Relaxed surfaces of In4As3Se (I-42m)

Miller indices refer to the conventional cell with roughly a = 6.3 Å, c = 12.6 Å. A slab's termination, or an adsorbate's site, needn't be the most stable one. Unless it was free, the lattice is the bulk crystal's, which may come from another functional.

A (112) slab (12 As, 16 In and 4 Se atoms), relaxed in RPBE with the first 21 atoms held:
32
Lattice="9.0052 0 0 0 15.59 0 0 0 21.6909" pbc="T T F"
In 6.599 4.065 6.724
In 2.454 4.176 6.743
In 4.607 7.584 6.709
As 4.486 2.439 6.825
As 7.065 6.636 6.825
As 2.086 6.791 6.828
As 4.951 10.379 6.816
In 7.277 11.731 6.839
In 4.126 12.998 6.755
As 6.467 14.24 6.836
Se 0.048 2.761 6.909
Se 0.873 11.284 6.858
As 1.597 13.654 6.856
In 4.503 2.53 9.592
In 2.187 6.535 9.595
In 6.818 6.535 9.595
In 4.503 10.325 9.592
In 2.187 14.33 9.595
In 6.818 14.33 9.595
In 0 2.605 9.698
In 0 10.4 9.698
Se 4.472 5.175 10.547
As 6.765 9.1 10.643
As 2.264 9.158 10.629
Se 4.463 13.018 10.606
As 2.294 1.301 10.655
As 6.717 1.292 10.663
As 0.049 5.175 10.714
As 0.018 12.982 10.747
In 4.622 0.126 12.479
In 2.129 4.02 12.488
In 1.969 11.528 12.547

A (112) slab with H added as an adsorbate (12 As, 1 H, 16 In and 4 Se atoms), relaxed in RPBE with the first 21 atoms held:
33
Lattice="9.0052 0 0 0 15.59 0 0 0 21.6909" pbc="T T F"
In 6.599 4.065 6.724
In 2.454 4.176 6.743
In 4.607 7.584 6.709
As 4.486 2.439 6.825
As 7.065 6.636 6.825
As 2.086 6.791 6.828
As 4.951 10.379 6.816
In 7.277 11.731 6.839
In 4.126 12.998 6.755
As 6.467 14.24 6.836
Se 0.048 2.761 6.909
Se 0.873 11.284 6.858
As 1.597 13.654 6.856
In 4.503 2.53 9.592
In 2.187 6.535 9.595
In 6.818 6.535 9.595
In 4.503 10.325 9.592
In 2.187 14.33 9.595
In 6.818 14.33 9.595
In 0 2.605 9.698
In 0 10.4 9.698
As 6.741 9.09 10.4
Se 4.473 5.202 10.539
As 2.259 9.15 10.63
Se 4.465 12.982 10.596
As 2.295 1.308 10.655
As 6.713 1.285 10.661
As 0.055 5.188 10.703
As 0.006 12.959 10.735
H 6.824 9.071 11.928
In 4.647 0.195 12.524
In 2.097 3.979 12.515
In 2.028 11.607 12.547

A (112) slab with CO added as an adsorbate (12 As, 1 C, 16 In, 1 O and 4 Se atoms), relaxed in RPBE with the first 21 atoms held:
34
Lattice="9.0052 0 0 0 15.59 0 0 0 21.6909" pbc="T T F"
In 6.599 4.065 6.724
In 2.454 4.176 6.743
In 4.607 7.584 6.709
As 4.486 2.439 6.825
As 7.065 6.636 6.825
As 2.086 6.791 6.828
As 4.951 10.379 6.816
In 7.277 11.731 6.839
In 4.126 12.998 6.755
As 6.467 14.24 6.836
Se 0.048 2.761 6.909
Se 0.873 11.284 6.858
As 1.597 13.654 6.856
In 4.503 2.53 9.592
In 2.187 6.535 9.595
In 6.818 6.535 9.595
In 4.503 10.325 9.592
In 2.187 14.33 9.595
In 6.818 14.33 9.595
In 0 2.605 9.698
In 0 10.4 9.698
Se 4.469 5.173 10.547
As 6.766 9.1 10.642
As 2.264 9.158 10.631
Se 4.465 13.024 10.601
As 2.293 1.302 10.653
As 6.718 1.292 10.661
As 0.048 5.176 10.714
As 0.015 12.982 10.748
In 4.629 0.12 12.478
In 2.138 4.006 12.476
In 1.954 11.513 12.565
C 8.247 9.37 14.621
O 7.488 8.714 15.162

A (305) slab (42 As, 56 In and 14 Se atoms), relaxed in r2SCAN+rVV10:
112
Lattice="6.1808 0 0 0 48.2696 0 0 0 25.4185" pbc="T T F"
Se 6.094 4.646 7.203
As 0.069 0.237 7.435
As 3.317 24.597 7.668
In 1.259 13.785 7.92
As 0.033 44.276 7.869
In 5.052 2.473 7.954
As 3.273 20.316 7.976
In 4.208 37.759 7.987
As 3.196 15.906 8.173
As 6.161 39.873 8.188
In 2.474 27.02 8.411
In 4.923 46.473 8.395
In 2.029 22.536 8.58
As 3.219 7.091 8.709
Se 3.07 11.498 8.713
In 5.052 42.093 8.727
In 2.097 18.119 8.773
Se 6.04 35.488 8.845
As 6.106 31.038 8.978
In 1.543 5.084 9.168
In 1.95 9.259 9.345
In 4.462 28.968 9.431
As 2.96 2.779 9.494
In 4.915 33.273 9.534
In 1.511 0.564 9.622
As 0.084 26.953 9.701
In 4.811 24.754 9.814
As 2.922 46.64 10.063
In 1.331 44.483 10.157
In 4.568 20.431 10.27
As 0.01 22.555 10.251
Se 2.917 42.28 10.408
As 0.013 13.913 10.512
In 4.4 15.855 10.454
Se 6.136 18.22 10.465
In 1.184 39.912 10.47
As 2.975 37.971 10.586
In 4.647 11.808 10.777
As 6.065 9.497 10.935
In 1.432 35.867 10.906
In 4.585 7.248 10.961
As 2.84 33.549 11.116
In 1.382 31.278 11.189
As 6.136 5.127 11.331
In 4.517 3.02 11.614
As 3.008 29.234 11.684
Se 6.079 0.776 11.891
In 1.434 27.113 11.94
Se 3.118 24.912 12.138
In 4.446 46.81 12.22
In 1.514 22.682 12.412
As 6.037 44.682 12.36
As 3.085 20.543 12.482
In 1.472 14.05 12.68
As 3.031 16.221 12.709
In 1.472 18.391 12.739
In 4.435 38.183 12.745
As 5.994 40.355 12.709
In 4.435 42.528 12.674
As 3.085 11.898 12.936
In 1.514 9.759 13.006
As 6.037 36.029 13.059
In 4.446 33.901 13.198
Se 3.118 7.529 13.28
In 1.434 5.328 13.478
Se 6.079 31.665 13.528
As 3.008 3.207 13.735
In 4.517 29.421 13.805
As 6.136 27.314 14.088
In 1.382 1.164 14.23
As 2.84 47.162 14.303
As 6.065 22.944 14.484
In 4.585 25.193 14.458
In 1.432 44.843 14.512
In 4.647 20.633 14.641
As 2.975 42.74 14.832
As 0.013 18.529 14.906
In 1.184 40.799 14.949
Se 6.136 14.221 14.953
In 4.4 16.586 14.965
Se 2.917 38.431 15.011
In 4.568 12.01 15.148
As 0.01 9.886 15.168
In 1.331 36.228 15.262
As 2.922 34.071 15.356
In 4.811 7.687 15.604
As 0.084 5.488 15.717
In 1.511 31.877 15.797
As 2.96 29.662 15.925
In 4.915 47.437 15.884
In 4.462 3.473 15.988
In 1.95 23.182 16.074
In 1.543 27.357 16.25
As 6.106 1.403 16.44
In 2.097 14.322 16.645
Se 6.04 45.222 16.574
Se 3.07 20.943 16.706
As 3.219 25.35 16.71
In 5.052 38.617 16.692
In 2.029 9.905 16.838
In 2.474 5.421 17.007
In 4.923 34.237 17.023
As 3.196 16.535 17.245
As 6.161 40.838 17.231
As 3.273 12.125 17.442
In 4.208 42.952 17.432
In 1.259 18.657 17.498
In 5.052 29.968 17.465
As 0.033 36.435 17.549
As 3.317 7.844 17.75
As 0.069 32.204 17.983
Se 6.094 27.795 18.215
